Relaxed surfaces of Sc8CN3 (R-3m)

Miller indices refer to the conventional cell with roughly a = 6.5 Å, c = 16.1 Å. A slab's termination, or an adsorbate's site, needn't be the most stable one. Unless it was free, the lattice is the bulk crystal's, which may come from another functional.

A (0001) slab (2 C, 6 N and 16 Sc atoms), relaxed in r2SCAN+rVV10:
24
Lattice="6.4747 0 0 -3.2374 5.6073 0 0 0 22.7114" pbc="T T F"
Sc 1.602 0.925 7.426
Sc 4.873 0.925 7.426
Sc 3.237 3.758 7.426
Sc 0 3.738 7.47
N 0 1.872 8.697
C 3.237 1.869 8.656
N -1.617 4.671 8.697
N 1.617 4.671 8.697
Sc 0 0 9.882
Sc -1.612 2.807 9.897
Sc 1.612 2.807 9.897
Sc 0 5.6 9.897
Sc 0 1.876 12.815
Sc 3.237 1.869 12.829
Sc -1.612 4.669 12.815
Sc 1.612 4.669 12.815
N -1.617 2.805 14.014
N 1.617 2.805 14.014
N 0 5.605 14.014
C 0 0 14.055
Sc 0 3.738 15.242
Sc 1.636 0.944 15.286
Sc 4.839 0.944 15.286
Sc 3.237 3.718 15.286

A (01-12) slab (3 C, 9 N and 24 Sc atoms), relaxed in r2SCAN+rVV10 with the first 12 atoms held:
36
Lattice="6.4747 0 0 0 6.5331 0 0 0 26.5355" pbc="T T F"
Sc 3.237 0.045 12.049
Sc 0 0.047 12.063
N 1.619 5.045 12.119
N 4.856 5.045 12.119
Sc 0 3.512 12.189
Sc 3.237 3.51 12.174
Sc 1.609 4.985 14.349
Sc 4.865 4.985 14.349
N 0 3.441 14.418
C 3.237 3.441 14.418
Sc 1.609 1.897 14.487
Sc 4.865 1.897 14.487
Sc 0 3.212 7.544
Sc 3.237 3.214 7.502
Sc 0 0.239 7.613
N 1.629 1.78 7.564
N 4.846 1.78 7.564
Sc 3.237 0.233 7.66
C 0 0.127 9.804
N 3.237 0.128 9.818
Sc 1.629 1.682 9.795
Sc 4.846 1.682 9.795
Sc 1.632 5.12 9.864
Sc 4.842 5.12 9.864
Sc 0 0.275 16.748
Sc 3.237 0.286 16.731
N 1.617 1.822 16.725
N 4.858 1.822 16.725
Sc 0 3.36 16.671
Sc 3.237 3.363 16.682
N 3.237 0.171 18.919
Sc 1.63 1.726 18.896
Sc 4.845 1.726 18.896
C 0 0.176 18.968
Sc 1.632 5.25 19.045
Sc 4.843 5.25 19.045

A (02-21) slab (4 C, 12 N and 32 Sc atoms), relaxed in r2SCAN+rVV10:
48
Lattice="6.4747 0 0 -3.2374 10.8775 0 0 0 24.6163" pbc="T T F"
Sc 3.237 1.746 7.501
Sc 0 1.776 7.55
Sc -1.64 7.206 7.486
Sc 1.64 7.206 7.486
N 1.632 0.541 8.193
N 4.843 0.541 8.193
C 0 5.974 8.172
N 3.237 5.998 8.239
Sc 1.638 4.562 8.841
Sc 4.837 4.562 8.841
Sc 3.237 10.014 8.81
Sc 0 10.017 8.853
Sc 1.634 1.391 10.234
Sc 4.841 1.391 10.234
Sc 0 6.811 10.226
Sc 3.237 6.817 10.253
N -1.616 5.434 10.927
N 1.616 5.434 10.927
N 0 10.873 10.935
C 3.237 10.87 10.918
Sc 0 4.083 11.628
Sc 3.237 4.079 11.629
Sc -1.605 9.512 11.63
Sc 1.605 9.512 11.63
Sc 0 0.878 12.987
Sc 3.237 0.874 12.988
Sc -1.605 6.322 12.986
Sc 1.605 6.322 12.986
N 0 4.961 13.681
C 3.237 4.965 13.698
N -1.616 10.401 13.689
N 1.616 10.401 13.689
Sc 1.604 3.566 14.383
Sc 4.871 3.566 14.383
Sc 0 9.024 14.39
Sc 3.237 9.018 14.363
Sc 1.6 0.395 15.775
Sc 4.875 0.395 15.775
Sc 0 5.817 15.763
Sc 3.237 5.821 15.807
N 1.606 4.416 16.424
N 4.869 4.416 16.424
N 3.237 9.836 16.377
C 0 9.861 16.444
Sc 0 3.211 17.115
Sc 3.237 3.181 17.067
Sc -1.64 8.629 17.13
Sc 1.64 8.629 17.13

A (01-15) slab (4 C, 12 N and 32 Sc atoms), relaxed in r2SCAN+rVV10 with the first 20 atoms held:
48
Lattice="6.4747 0 0 3.2374 10.7724 0 0 0 25.8627" pbc="T T F"
N 1.619 4.519 10.844
N 4.856 4.519 10.844
Sc 3.237 5.93 11.449
Sc 6.475 5.935 11.435
Sc 1.628 0.661 11.641
Sc 4.847 0.661 11.641
N 3.237 2.087 12.238
C 6.475 2.087 12.238
Sc 1.628 3.512 12.835
Sc 4.847 3.512 12.835
Sc 3.237 9.011 13.042
Sc 6.475 9.015 13.028
N 4.856 10.427 13.633
N 8.093 10.427 13.633
Sc 3.237 1.071 14.224
Sc 6.475 1.066 14.238
Sc 4.847 6.569 14.43
Sc 8.103 6.569 14.43
N 3.237 7.995 15.027
C 6.475 7.995 15.027
Sc 3.237 8.068 7.544
Sc 6.475 8.05 7.595
N 4.866 9.479 8.175
N 8.083 9.479 8.175
Sc 3.237 0.039 8.704
Sc 6.475 0.013 8.738
Sc 4.877 5.567 8.828
Sc 8.072 5.567 8.828
C 3.237 6.967 9.448
N 6.475 6.988 9.479
Sc 4.861 8.392 10.12
Sc 8.088 8.392 10.12
Sc 6.475 3.103 10.24
Sc 3.237 3.089 10.277
Sc 4.846 9.435 15.61
Sc 8.104 9.435 15.61
Sc 3.237 4.12 15.761
Sc 6.475 4.135 15.755
N 4.852 5.532 16.391
N 8.098 5.532 16.391
Sc 3.237 6.94 17.015
Sc 6.475 6.934 17.046
Sc 1.607 1.702 17.188
Sc 4.868 1.702 17.188
C 3.237 3.065 17.722
N 6.475 3.073 17.673
Sc 1.604 4.491 18.308
Sc 4.871 4.491 18.308

A (10-17) slab (5 C, 15 N and 40 Sc atoms), relaxed in r2SCAN+rVV10 with the first 28 atoms held:
60
Lattice="6.4747 0 0 -3.2374 14.1382 0 0 0 27.4391" pbc="T T F"
Sc 1.609 4.165 11.489
Sc 4.865 4.165 11.489
Sc 3.237 11.14 11.705
Sc 0 11.154 11.7
C 0 8.949 12.123
N 3.237 8.949 12.123
Sc 0 6.744 12.546
Sc 3.237 6.758 12.541
Sc -1.609 13.733 12.756
Sc 1.609 13.733 12.756
N -1.619 11.544 13.185
N 1.619 11.544 13.185
Sc -1.628 9.354 13.614
Sc 1.628 9.354 13.614
Sc 0 2.205 13.825
Sc 3.237 2.191 13.83
C 0 0 14.248
N 3.237 0 14.248
Sc 0 11.947 14.666
Sc 3.237 11.934 14.67
Sc 1.609 4.784 14.881
Sc 4.865 4.784 14.881
N 1.619 2.595 15.31
N 4.856 2.595 15.31
Sc 1.628 0.405 15.739
Sc 4.847 0.405 15.739
Sc 3.237 7.394 15.95
Sc 0 7.38 15.955
Sc 0 0.444 8.026
Sc 1.532 3.123 8.602
Sc 4.942 3.123 8.602
N 1.64 0.969 9.199
N 4.835 0.969 9.199
Sc 0 13.668 9.205
Sc 0 5.888 9.587
Sc 3.237 5.957 9.555
C 3.237 3.755 9.903
N 0 3.682 10.043
Sc -1.628 8.534 10.618
Sc 1.628 8.534 10.618
Sc 0 1.519 10.66
Sc 3.237 1.706 10.686
N 1.617 6.342 11.044
N 4.858 6.342 11.044
N 0 5.186 16.346
C 3.237 5.174 16.387
Sc 0 2.997 16.776
Sc 3.237 2.967 16.8
Sc -1.625 9.997 17.027
Sc 1.625 9.997 17.027
N -1.618 7.793 17.417
N 1.618 7.793 17.417
Sc 1.597 5.579 17.873
Sc 4.877 5.579 17.873
C 0 10.328 18.614
N 3.237 10.287 18.57
Sc 0 8.134 18.923
Sc 3.237 8.138 18.901
Sc -1.656 10.757 19.864
Sc 1.656 10.757 19.864

A (13-44) slab (8 C, 24 N and 64 Sc atoms), relaxed in r2SCAN+rVV10 with the first 36 atoms held:
96
Lattice="9.198 0 0 -0.165 14.5814 0 0 0 27.3023" pbc="T T F"
Sc 6.873 5.765 11.801
C 9.115 5.853 11.845
Sc 6.805 13.055 11.8
N 9.033 13.144 11.845
Sc 2.16 5.941 11.888
Sc 2.063 13.233 11.889
Sc 4.607 3.596 12.522
Sc 4.525 10.878 12.539
N 6.837 3.671 12.57
Sc 9.066 3.746 12.617
N 6.754 10.962 12.57
Sc 8.984 11.045 12.601
Sc 2.315 1.401 13.251
C 4.558 1.489 13.295
Sc 6.8 1.577 13.338
Sc 2.247 8.691 13.251
N 4.475 8.78 13.295
Sc 6.704 8.869 13.339
Sc -0.033 6.514 13.989
N 2.196 6.598 14.02
Sc -0.116 13.813 13.972
N 2.114 13.888 14.02
Sc 4.426 6.681 14.051
Sc 4.343 13.963 14.068
Sc 6.887 4.327 14.701
N 9.115 4.416 14.745
Sc 6.79 11.619 14.702
C 9.033 11.706 14.745
Sc 2.146 4.505 14.789
Sc 2.078 11.794 14.789
Sc 4.607 2.15 15.44
Sc 4.525 9.449 15.423
N 6.837 2.234 15.47
Sc 9.066 2.317 15.501
N 6.754 9.524 15.47
Sc 8.984 9.599 15.518
Sc 2.467 4.068 7.438
Sc 6.708 4.256 7.543
C 4.593 4.127 7.616
Sc 0.111 2.033 8.209
N 2.281 2.157 8.302
Sc 4.514 2.139 8.378
Sc 7.126 7.157 8.835
Sc 6.84 14.442 8.931
C 9.182 0.008 8.986
Sc 1.957 7.321 8.976
Sc 2.221 0.062 9.053
N -0.064 7.153 9.094
N 6.858 5.111 9.546
Sc 4.62 5.006 9.595
Sc 4.563 12.312 9.612
Sc 9.098 5.11 9.693
N 6.732 12.446 9.727
Sc 8.976 12.486 9.754
Sc 2.335 2.817 10.406
N 4.559 2.897 10.422
Sc 6.803 2.99 10.426
Sc 2.257 10.215 10.418
C 4.442 10.316 10.428
Sc 6.689 10.346 10.451
N 2.18 8.082 11.004
Sc 0.03 0.664 11.104
N 2.274 0.733 11.124
Sc -0.056 7.97 11.069
Sc 4.419 8.157 11.103
Sc 4.521 0.794 11.165
Sc 2.227 7.296 16.122
Sc 6.793 0.137 16.225
C 4.48 7.361 16.193
Sc 6.733 7.425 16.197
Sc 2.16 14.495 16.212
N 4.399 14.578 16.324
Sc -0.046 5.117 16.88
N 2.195 5.198 16.876
Sc 4.437 5.257 16.917
Sc -0.083 12.317 16.883
N 2.151 12.337 16.878
Sc 4.293 12.462 16.915
Sc 6.813 10.171 17.541
Sc 6.836 2.977 17.611
N 9.052 10.224 17.628
Sc 2.17 3.11 17.727
Sc 2.018 10.356 17.652
C 9.103 2.982 17.803
N 6.789 0.935 18.186
Sc 4.562 8.059 18.28
N 6.78 8.099 18.329
Sc 4.783 0.761 18.358
Sc 8.92 8.223 18.365
Sc 8.817 0.905 18.466
Sc 2.257 6.014 18.881
Sc 6.629 6.075 19.047
N 4.467 5.983 19.058
N 2.188 4.091 19.679
Sc 0.128 3.919 19.775
Sc 4.241 4.063 19.861

A (13-44) slab (8 C, 24 N and 64 Sc atoms), relaxed in r2SCAN+rVV10 with the first 36 atoms held:
96
Lattice="9.198 0 0 -0.165 14.5814 0 0 0 27.3198" pbc="T T F"
Sc 6.873 2.89 11.802
C 9.115 2.978 11.845
Sc 6.805 10.18 11.801
N 9.033 10.269 11.845
Sc 2.16 3.066 11.889
Sc 2.063 10.358 11.889
Sc 4.607 0.721 12.523
Sc 4.525 8.003 12.54
N 6.837 0.796 12.57
Sc 9.066 0.871 12.618
N 6.754 8.087 12.57
Sc 8.984 8.17 12.601
Sc 2.247 5.816 13.251
N 4.475 5.905 13.296
Sc 6.704 5.994 13.34
Sc 2.15 13.108 13.252
C 4.393 13.195 13.296
Sc 6.635 13.283 13.339
Sc -0.033 3.639 13.99
N 2.196 3.723 14.021
Sc -0.116 10.938 13.973
N 2.114 11.013 14.021
Sc 4.426 3.806 14.051
Sc 4.343 11.088 14.068
Sc 6.887 1.452 14.702
N 9.115 1.541 14.746
Sc 6.79 8.744 14.702
C 9.033 8.831 14.746
Sc 2.146 1.63 14.79
Sc 2.078 8.919 14.789
Sc 4.525 6.574 15.423
Sc 4.442 13.857 15.44
N 6.754 6.649 15.471
Sc 8.984 6.724 15.519
N 6.672 13.94 15.471
Sc 8.901 14.023 15.502
Sc 2.455 8.424 7.455
N 4.52 8.411 7.597
Sc 6.564 8.594 7.57
Sc 0.051 6.401 8.219
N 2.203 6.499 8.255
Sc 4.431 6.469 8.379
Sc 6.935 11.555 8.865
Sc 6.959 4.276 8.986
N 9.108 4.407 8.977
C 9.047 11.564 9.033
Sc 1.964 11.687 8.963
Sc 2.122 4.45 9.086
N 6.76 9.492 9.528
Sc 4.654 2.127 9.625
Sc 4.513 9.381 9.577
N 6.809 2.253 9.689
Sc 9.056 2.321 9.737
Sc 9.005 9.522 9.682
Sc 2.374 0.032 10.441
N 4.539 0.179 10.434
Sc 2.225 7.224 10.392
C 4.481 7.295 10.425
Sc 6.741 7.392 10.435
Sc 6.766 0.188 10.478
Sc -0.125 12.368 11.037
N 2.111 12.495 10.991
Sc -0.044 5.095 11.108
N 2.192 5.141 11.141
Sc 4.354 12.588 11.08
Sc 4.427 5.188 11.193
Sc 2.155 11.716 16.132
Sc 2.227 4.328 16.225
Sc 6.743 4.558 16.243
N 4.395 11.768 16.191
Sc 6.629 11.837 16.192
C 4.484 4.431 16.338
N 2.223 2.167 16.843
Sc -0.009 2.174 16.856
Sc 4.385 2.287 16.898
Sc 9.06 9.533 16.893
N 2.113 9.62 16.886
Sc 4.347 9.684 16.93
Sc 6.883 0.001 17.563
C 9.13 0.07 17.619
Sc 6.79 7.414 17.599
Sc 2.117 0.214 17.708
Sc 2.054 7.52 17.681
N 9.027 7.402 17.767
N 6.775 5.4 18.206
Sc 4.469 12.455 18.257
N 6.688 12.474 18.29
Sc 4.747 5.216 18.384
Sc 8.841 12.62 18.383
Sc 8.766 5.358 18.501
Sc 2.138 10.388 18.919
C 4.387 10.353 19.064
Sc 6.578 10.482 19.114
N 2.048 8.407 19.632
Sc 0.016 8.235 19.75
Sc 4.119 8.39 19.881

A (10-17) slab (5 C, 15 N and 40 Sc atoms), relaxed in r2SCAN+rVV10 with the first 24 atoms held:
60
Lattice="6.4747 0 0 -3.2374 14.1382 0 0 0 25.3141" pbc="T T F"
Sc -1.628 8.544 10.631
Sc 1.628 8.544 10.631
N 1.619 6.355 11.06
N 4.856 6.355 11.06
Sc 1.609 4.165 11.489
Sc 4.865 4.165 11.489
Sc 3.237 11.14 11.705
Sc 0 11.154 11.7
C 0 8.949 12.123
N 3.237 8.949 12.123
Sc 0 6.744 12.546
Sc 3.237 6.758 12.541
Sc -1.609 13.733 12.756
Sc 1.609 13.733 12.756
N -1.619 11.544 13.185
N 1.619 11.544 13.185
Sc -1.628 9.354 13.614
Sc 1.628 9.354 13.614
Sc 0 2.205 13.825
Sc 3.237 2.191 13.83
C 0 0 14.248
N 3.237 0 14.248
Sc 0 11.947 14.666
Sc 3.237 11.934 14.67
Sc 3.237 0.546 7.631
Sc 0 0.626 7.569
C 3.237 12.652 8.107
Sc 0 10.746 8.217
Sc 3.237 10.546 8.316
N 0 12.731 8.288
Sc 1.592 3.287 8.479
Sc 4.882 3.287 8.479
N 1.628 1.093 8.984
N 4.847 1.093 8.984
Sc -1.656 13.06 9.505
Sc 1.656 13.06 9.505
Sc 0 5.933 9.579
Sc 3.237 5.987 9.556
C 3.237 3.765 9.942
N 0 3.755 10.006
Sc 0 1.593 10.457
Sc 3.237 1.574 10.467
Sc 1.617 4.765 14.832
Sc 4.858 4.765 14.832
N 1.618 2.611 15.309
N 4.857 2.611 15.309
Sc 1.632 0.408 15.763
Sc 4.843 0.408 15.763
Sc 0 7.436 15.774
Sc 3.237 7.448 15.811
N 0 5.273 16.311
C 3.237 5.245 16.369
Sc 3.237 3.03 16.811
Sc 0 3.074 16.79
Sc -1.61 9.826 17.05
Sc 1.61 9.826 17.05
N -1.596 7.807 17.087
N 1.596 7.807 17.087
Sc 1.589 5.807 17.715
Sc 4.886 5.807 17.715

A (12-38) slab (8 C, 24 N and 64 Sc atoms), relaxed in r2SCAN+rVV10 with the first 34 atoms held:
96
Lattice="9.198 0 0 0.0825 14.5039 0 0 0 26.5648" pbc="T T F"
Sc 7.052 5.877 11.184
Sc 2.48 13.129 11.183
Sc 4.591 0.73 11.741
Sc 9.231 7.965 11.75
N 2.361 0.761 11.824
N 7.002 8.013 11.824
Sc 0.132 0.793 11.908
Sc 4.772 8.062 11.899
Sc 2.325 2.898 12.466
Sc 6.951 10.149 12.465
C 0.083 2.942 12.553
Sc 7.038 2.986 12.641
Sc 2.494 10.239 12.642
N 4.723 10.194 12.553
Sc 0.033 5.092 13.199
Sc 4.673 12.327 13.208
N 7.002 5.123 13.282
N 2.444 12.375 13.282
Sc 4.772 5.154 13.366
Sc 0.214 12.423 13.357
Sc 2.311 0.007 13.923
Sc 6.965 7.26 13.924
N 0.083 0.052 14.011
C 4.723 7.304 14.011
Sc 7.052 0.097 14.1
Sc 2.48 7.348 14.099
Sc 0.033 2.184 14.666
N 7.002 2.233 14.741
N 2.444 9.485 14.741
Sc 4.673 9.453 14.657
Sc 4.772 2.281 14.815
Sc 0.214 9.516 14.824
Sc 6.951 4.369 15.381
Sc 2.408 11.621 15.382
Sc 4.699 2.325 7.573
Sc 0.088 9.662 7.608
N 6.653 2.419 7.724
Sc 6.883 4.34 8.019
C 4.598 4.438 8.216
N 0.101 11.729 8.24
Sc 2.248 11.703 8.197
Sc 2.388 4.461 8.33
Sc 7.067 11.671 8.368
Sc 4.545 6.506 8.84
Sc 9.181 13.758 8.852
N 2.39 6.522 9.029
Sc 0.174 6.55 9.047
N 7.048 13.742 9.002
Sc 4.824 13.815 9.011
Sc 6.902 1.399 9.437
Sc 2.335 8.658 9.513
N 4.629 1.442 9.6
C 0.104 8.697 9.58
Sc 2.394 1.481 9.734
Sc 7.048 8.773 9.703
N 2.353 3.635 10.342
Sc 4.599 3.609 10.295
Sc 0.089 10.867 10.32
Sc 0.115 3.692 10.426
Sc 4.754 10.931 10.437
N 6.987 10.897 10.367
N 0.092 5.84 11.113
Sc 2.32 5.778 11.073
Sc 6.977 13.028 11.068
C 4.729 13.096 11.102
N 4.711 4.401 15.454
Sc 2.48 4.472 15.514
C 0.155 11.66 15.455
Sc 7.109 11.711 15.478
Sc 4.696 6.554 16.143
Sc 0.132 13.816 16.125
N 2.458 6.608 16.215
Sc 4.85 13.878 16.234
N 7.094 13.855 16.206
Sc 0.156 6.644 16.272
Sc 6.978 1.497 16.846
Sc 2.392 8.742 16.848
C 4.733 1.547 16.976
N 0.147 8.806 16.958
Sc 7.126 8.859 16.997
Sc 2.448 1.579 17.191
Sc 4.631 3.696 17.531
Sc 0.062 10.934 17.538
N 2.412 3.766 17.555
N 7.037 10.971 17.562
Sc 0.257 3.751 17.741
Sc 4.909 10.99 17.7
Sc 2.395 5.841 18.231
Sc 7.048 13.036 18.196
N 4.837 13.014 18.301
C 0.133 5.831 18.37
Sc 7.155 5.859 18.43
Sc 2.586 13.091 18.494
N 2.715 0.474 18.881
Sc 0.163 7.936 18.943
Sc 4.672 0.566 18.996

A (13-41) slab (7 C, 21 N and 56 Sc atoms), relaxed in r2SCAN+rVV10 with the first 32 atoms held:
84
Lattice="11.2483 0 0 1.9984 11.1717 0 0 0 25.7679" pbc="T T F"
C 0 0 10.947
N 0.999 5.586 10.947
Sc 7.492 3.41 11.315
Sc 1.972 3.619 11.346
Sc 8.486 8.997 11.333
Sc 2.976 9.191 11.348
N 8.453 1.438 11.721
N 9.452 7.024 11.721
Sc 4.68 4.857 12.094
Sc 10.419 5.051 12.108
Sc 5.684 10.429 12.096
Sc 11.413 10.638 12.126
C 5.658 2.876 12.495
N 6.657 8.462 12.495
Sc 0.897 0.702 12.881
Sc 6.636 0.896 12.896
Sc 1.901 6.287 12.863
Sc 7.63 6.495 12.893
N 2.863 4.314 13.269
N 3.862 9.9 13.269
Sc 9.343 2.134 13.644
Sc 10.338 7.733 13.642
Sc 3.824 2.342 13.674
Sc 4.829 7.927 13.656
N 10.317 0.167 14.043
C 11.316 5.753 14.043
Sc 6.555 3.578 14.429
Sc 1.045 3.772 14.443
Sc 7.559 9.163 14.411
Sc 2.04 9.371 14.441
N 7.521 1.605 14.817
N 8.521 7.191 14.817
Sc 12.038 7.116 7.413
Sc 11.068 1.521 7.474
C 1.801 5.369 8
N 2.743 10.968 8.027
Sc 8.352 3.105 8.242
Sc 9.386 8.712 8.219
Sc 2.747 3.485 8.253
Sc 3.67 9.144 8.26
N 9.361 1.282 8.649
N 10.392 6.875 8.678
Sc 6.645 10.259 9.022
Sc 5.672 4.626 9.054
Sc 11.26 4.821 9.052
Sc 12.226 10.418 9.059
N 6.657 2.739 9.413
C 7.629 8.344 9.389
Sc 1.793 0.542 9.748
Sc 7.55 0.741 9.805
Sc 2.798 6.108 9.757
Sc 8.547 6.316 9.772
N 4.788 9.729 10.047
N 3.804 4.13 10.058
Sc 4.79 2.162 10.511
Sc 5.761 7.773 10.533
Sc 10.265 1.987 10.566
Sc 11.275 7.538 10.567
Sc 3.737 5.016 15.225
Sc 9.482 5.21 15.196
Sc 4.729 10.61 15.246
Sc 10.496 10.819 15.208
N 4.718 3.06 15.713
C 5.729 8.642 15.744
Sc 11.241 0.869 15.975
Sc 5.72 1.081 15.976
Sc 12.236 6.442 16.003
Sc 6.746 6.634 16.003
N 2.864 10.018 16.322
N 1.887 4.44 16.351
Sc 8.501 2.384 16.689
Sc 2.857 2.584 16.743
Sc 9.549 7.927 16.669
Sc 3.842 8.135 16.733
C 9.381 0.328 17.144
N 10.395 5.906 17.113
Sc 5.8 3.651 17.527
Sc 11.38 4.052 17.478
Sc 6.874 9.196 17.563
Sc 12.424 9.658 17.552
N 6.711 1.834 17.685
N 7.82 7.367 17.709
Sc 7.617 0.117 18.338
Sc 8.711 5.662 18.316

A (12-38) slab (8 C, 24 N and 64 Sc atoms), relaxed in r2SCAN+rVV10 with the first 34 atoms held:
96
Lattice="9.198 0 0 0.0825 14.5039 0 0 0 26.5563" pbc="T T F"
N 0.083 0.052 11.17
C 4.723 7.304 11.17
Sc 7.052 0.097 11.259
Sc 2.48 7.348 11.257
Sc 0.033 2.184 11.824
Sc 4.673 9.453 11.816
N 7.002 2.233 11.899
N 2.444 9.485 11.899
Sc 4.772 2.281 11.974
Sc 0.214 9.516 11.982
Sc 6.951 4.369 12.539
Sc 2.408 11.621 12.541
N 4.723 4.413 12.628
C 0.165 11.665 12.628
Sc 2.494 4.458 12.717
Sc 7.12 11.709 12.716
Sc 4.673 6.546 13.282
Sc 0.116 13.815 13.274
Sc 0.214 6.642 13.432
N 2.444 6.594 13.357
N 7.084 13.846 13.357
Sc 4.855 13.877 13.44
Sc 6.965 1.479 13.999
Sc 2.393 8.73 13.997
C 4.723 1.523 14.086
N 0.165 8.775 14.086
Sc 2.48 1.567 14.174
Sc 7.135 8.82 14.175
Sc 4.673 3.672 14.732
Sc 0.116 10.907 14.741
N 2.444 3.704 14.815
N 7.084 10.956 14.815
Sc 0.214 3.735 14.898
Sc 4.855 11.004 14.89
Sc 4.443 3.88 7.462
Sc 4.78 11.024 7.635
Sc 0.278 3.919 7.654
N 2.434 4.041 7.726
N 6.733 11.135 7.792
Sc 6.948 13.06 8.072
Sc 2.292 5.997 8.346
C 4.66 13.125 8.273
N 0.119 5.929 8.37
Sc 7.083 5.882 8.448
Sc 2.458 13.174 8.401
Sc 4.539 0.697 8.927
Sc 9.174 7.99 8.924
N 2.376 0.692 9.12
Sc 0.164 0.769 9.119
Sc 4.829 8.027 9.081
N 7.047 7.959 9.076
Sc 6.981 10.123 9.508
C 0.115 2.946 9.613
Sc 2.365 2.859 9.565
Sc 7.027 2.99 9.716
N 4.706 10.154 9.664
Sc 2.472 10.184 9.811
Sc 0.044 5.089 10.44
N 2.429 12.341 10.414
Sc 4.678 12.319 10.356
N 7.02 5.127 10.47
Sc 4.785 5.154 10.51
Sc 0.192 12.404 10.498
Sc 6.975 7.261 11.15
Sc 2.387 14.485 11.152
Sc 2.415 5.831 15.467
C 0.163 5.89 15.547
N 4.801 13.14 15.532
Sc 7.031 13.094 15.476
Sc 7.118 5.932 15.566
Sc 2.573 13.207 15.579
Sc 4.699 0.781 16.223
N 2.461 0.821 16.286
Sc 0.168 0.855 16.346
Sc 0.124 8.047 16.266
Sc 4.807 8.129 16.404
N 7.053 8.08 16.382
Sc 2.384 2.949 16.92
Sc 7.026 10.241 16.891
N 0.169 3.026 17.037
Sc 7.177 3.042 17.036
C 4.783 10.3 16.953
Sc 2.581 10.344 17.076
Sc 0.089 5.153 17.63
N 7.045 5.152 17.631
N 2.504 12.437 17.624
Sc 4.719 12.396 17.601
Sc 4.9 4.988 17.748
Sc 0.35 12.464 17.782
Sc 2.407 0.045 18.302
N 4.757 6.969 18.259
Sc 6.889 7.138 18.308
C 0.151 0.036 18.445
Sc 7.176 0.091 18.504
Sc 2.751 7.144 18.518
Sc 0.184 2.145 19.023

A (10-14) slab (4 C, 12 N and 32 Sc atoms), relaxed in r2SCAN+rVV10:
48
Lattice="6.4747 0 0 0 9.198 0 0 0 27.9651" pbc="T T F"
Sc 1.653 0.06 7.617
Sc 4.82 9.127 7.59
N 4.8 7.17 7.707
Sc 6.414 6.86 8.83
Sc 3.259 6.878 8.902
C 0.025 0.015 9.016
N 3.228 0.018 9.079
Sc 0.027 2.303 9.165
Sc 3.234 2.298 9.176
Sc 1.634 0.044 10.606
Sc 4.848 0.072 10.611
N 1.62 2.296 10.694
N 4.866 2.296 10.692
Sc 1.604 4.526 10.841
Sc 4.875 4.519 10.838
Sc 0.005 2.319 12.237
Sc 3.238 2.306 12.237
N 0 4.553 12.387
C 3.243 4.551 12.382
Sc 0.003 6.785 12.441
Sc 3.24 6.797 12.447
Sc 1.613 4.599 13.917
Sc 4.869 4.602 13.92
N 1.622 6.836 13.982
N 4.859 6.838 13.983
Sc 1.631 9.071 14.046
Sc 4.85 9.074 14.048
Sc 0.003 6.877 15.518
Sc 3.24 6.888 15.525
C 0.006 9.123 15.583
N 3.237 9.12 15.578
Sc 0.001 2.169 15.728
Sc 3.243 2.156 15.728
Sc 4.842 9.147 17.124
Sc 1.637 9.154 17.127
N 1.628 2.179 17.273
N 4.857 2.179 17.271
Sc 1.611 4.403 17.354
Sc 4.871 4.431 17.359
Sc 3.265 2.172 18.8
Sc 6.471 2.177 18.789
C 3.262 4.46 18.949
N 6.466 4.457 18.886
Sc 0.021 6.795 19.063
Sc 3.176 6.813 19.135
Sc 4.891 4.415 20.348
N 1.563 6.503 20.258
Sc 1.582 4.546 20.375

A (10-10) slab (6 C, 18 N and 48 Sc atoms), relaxed in r2SCAN+rVV10 with the first 36 atoms held:
72
Lattice="6.4747 0 0 0 16.0736 0 0 0 27.0545" pbc="T T F"
Sc 0 6.575 11.188
Sc 3.237 6.585 11.199
C 0 10.716 11.188
N 3.237 10.716 11.188
Sc 3.237 14.847 11.177
Sc 0 14.856 11.188
Sc 1.609 1.227 12.117
Sc 4.865 1.227 12.117
N 1.619 5.358 12.123
N 4.856 5.358 12.123
Sc 1.628 9.489 12.128
Sc 4.847 9.489 12.128
Sc 0 4.131 13.046
N 0 0 13.057
C 3.237 0 13.057
Sc 3.237 4.141 13.057
Sc 0 11.943 13.068
Sc 3.237 11.933 13.057
Sc 1.628 6.585 13.986
Sc 4.847 6.585 13.986
N 1.619 10.716 13.992
N 4.856 10.716 13.992
Sc 1.609 14.847 13.997
Sc 4.865 14.847 13.997
Sc 0 1.217 14.926
Sc 3.237 1.227 14.937
C 0 5.358 14.926
N 3.237 5.358 14.926
Sc 0 9.499 14.926
Sc 3.237 9.489 14.915
N 1.619 0 15.861
N 4.856 0 15.861
Sc 1.628 4.131 15.866
Sc 4.847 4.131 15.866
Sc 1.609 11.943 15.855
Sc 4.865 11.943 15.855
Sc 3.237 12.109 7.737
Sc 0 12.109 7.769
Sc 1.601 6.534 8.434
Sc 4.874 6.534 8.434
N 1.63 10.953 8.393
N 4.844 10.953 8.393
Sc 0 9.577 9.215
Sc 3.237 9.597 9.25
C 3.237 5.424 9.312
Sc 0 1.081 9.351
Sc 3.237 1.107 9.395
N 0 5.444 9.354
Sc 1.605 4.129 10.205
Sc 4.87 4.129 10.205
N 1.603 0.061 10.282
N 4.871 0.061 10.282
Sc 1.638 11.978 10.36
Sc 4.837 11.978 10.36
N 0 10.631 16.731
Sc 0 14.827 16.692
Sc 3.237 14.822 16.652
Sc 3.237 6.57 16.835
C 3.237 10.645 16.777
Sc 0 6.582 16.869
N 1.631 5.293 17.73
N 4.844 5.293 17.73
Sc 1.597 9.625 17.723
Sc 4.877 9.625 17.723
Sc 1.634 1.132 17.817
Sc 4.841 1.132 17.817
Sc 0 4.177 18.56
Sc 3.237 4.196 18.593
N 3.237 15.798 18.597
C 0 15.831 18.675
Sc 1.641 14.626 19.306
Sc 4.833 14.626 19.306
